Relaxed crystal structures

Lu7Pd2Te2 (Imm2), relaxed in PBE:
{"group": "Imm2", "cell": {"a": 3.898, "b": 15.329, "c": 9.508}, "sites": [["Lu", "2a", 0, 0, 0], ["Lu", "4d", 0, 0.1311, 0.4171], ["Lu", "4d", 0, 0.3169, 0.6279], ["Lu", "4d", 0, 0.3565, 0.2674], ["Pd", "4d", 0, 0.2358, 0.932], ["Te", "2a", 0, 0, 0.6602], ["Te", "2b", 0, 0.5, 0.767]]}

Lu7Ru2Te2 (Imm2), relaxed in PBE:
{"group": "Imm2", "cell": {"a": 3.894, "b": 15.453, "c": 9.191}, "sites": [["Lu", "2a", 0, 0, 0], ["Lu", "4d", 0, 0.1349, 0.4212], ["Lu", "4d", 0, 0.3153, 0.6323], ["Lu", "4d", 0, 0.3509, 0.2656], ["Ru", "4d", 0, 0.2361, 0.9358], ["Te", "2a", 0, 0, 0.6638], ["Te", "2b", 0, 0.5, 0.7691]]}

Zr6RuTe2 (P-62m), relaxed in PBE:
{"group": "P-62m", "cell": {"a": 7.899, "c": 3.624}, "sites": [["Zr", "3f", 0.2479, 0, 0], ["Zr", "3g", 0.5954, 0, 0.5], ["Ru", "1b", 0, 0, 0.5], ["Te", "2c", "1/3", "2/3", 0]]}

Hf6RuTe2 (P-62m), relaxed in PBE:
{"group": "P-62m", "cell": {"a": 7.849, "c": 3.576}, "sites": [["Hf", "3f", 0.2484, 0, 0], ["Hf", "3g", 0.5999, 0, 0.5], ["Ru", "1b", 0, 0, 0.5], ["Te", "2c", "1/3", "2/3", 0]]}

Ta3Te (Pm-3n), relaxed in PBE:
{"group": "Pm-3n", "cell": {"a": 5.303}, "sites": [["Te", "2a", 0, 0, 0], ["Ta", "6c", 0.25, 0, 0.5]]}

Ta2WTe (P4/nmm), relaxed in PBE:
{"group": "P4/nmm", "origin": 2, "cell": {"a": 3.364, "c": 14.624}, "sites": [["W", "2c", 0.25, 0.25, 0.0522], ["Ta", "2c", 0.25, 0.25, 0.8408], ["Ta", "2c", 0.25, 0.25, 0.2671], ["Te", "2c", 0.25, 0.25, 0.6211]]}

Ta4SnTe (Pmma), relaxed in PBE:
{"group": "Pmma", "cell": {"a": 4.926, "b": 4.949, "c": 10.09}, "sites": [["Te", "2e", 0.25, 0, 0.3698], ["Sn", "2f", 0.25, 0.5, 0.6117], ["Ta", "2f", 0.25, 0.5, 0.2287], ["Ta", "2e", 0.25, 0, 0.7694], ["Ta", "2e", 0.25, 0, 0.0747], ["Ta", "2f", 0.25, 0.5, 0.921]]}

Ta4BTe (Cmcm), relaxed in PBE:
{"group": "Cmcm", "cell": {"a": 3.373, "b": 38.506, "c": 3.318}, "sites": [["B", "4c", 0, 0.4862, 0.25], ["Ta", "4c", 0, 0.0328, 0.25], ["Ta", "4c", 0, 0.4213, 0.25], ["Ta", "4c", 0, 0.1198, 0.25], ["Ta", "4c", 0, 0.3388, 0.25], ["Te", "4c", 0, 0.2039, 0.25]]}
